Relaxed structures from a DFT study of gaseous CH2CN; name: cyanomethyl radical

They can include metastable forms and fragments. An ion may have rearranged or come apart. Learned potentials proposed many of the starting structures.

The neutral form of the molecule with SMILES [CH2]C#N (2 C, 2 H and 1 N atoms, doublet), relaxed in ωB97X-D3(BJ):
5
pbc="F F F"
C -0.568 -0.034 -0.056
C 0.809 0.048 0.08
N 1.964 0.118 0.194
H -1.072 -0.97 0.137
H -1.132 0.838 -0.355

The cation of the molecule with SMILES [CH2]C#N (2 C, 2 H and 1 N atoms, charge +1, singlet), relaxed in ωB97X-D3(BJ):
5
pbc="F F F"
C -0.559 -0.041 -0.052
C 0.8 0.058 0.073
N 1.959 0.143 0.183
H -1.056 -0.995 0.143
H -1.143 0.835 -0.347

The anion of the molecule with SMILES [CH2]C#N (2 C, 2 H and 1 N atoms, charge -1, singlet), relaxed in ωB97X-D3(BJ):
5
pbc="F F F"
C -0.594 -0.015 0.079
C 0.794 0.051 0.126
N 1.965 0.112 0.209
H -1.043 -0.99 -0.083
H -1.121 0.841 -0.331

The neutral form of the molecule with SMILES [CH]C#N (2 C, 1 H and 1 N atoms, triplet), relaxed in ωB97X-D3(BJ):
4
pbc="F F F"
C -0.69 0.184 -0.002
C 0.597 -0.009 0.093
N 1.778 -0.114 0.223
H -1.684 -0.06 -0.315

The cation of the molecule with SMILES [CH]C#N (2 C, 1 H and 1 N atoms, charge +1, doublet), relaxed in ωB97X-D3(BJ):
4
pbc="F F F"
C -0.62 0.256 0.022
C 0.569 -0.238 -0.021
N 1.67 -0.699 -0.061
H -1.619 0.681 0.06

The anion of the molecule with SMILES [CH]C#N (2 C, 1 H and 1 N atoms, charge -1, doublet), relaxed in ωB97X-D3(BJ):
4
pbc="F F F"
C -0.788 0.459 0.143
C 0.532 0.069 0.05
N 1.692 -0.166 0.01
H -1.435 -0.362 -0.203
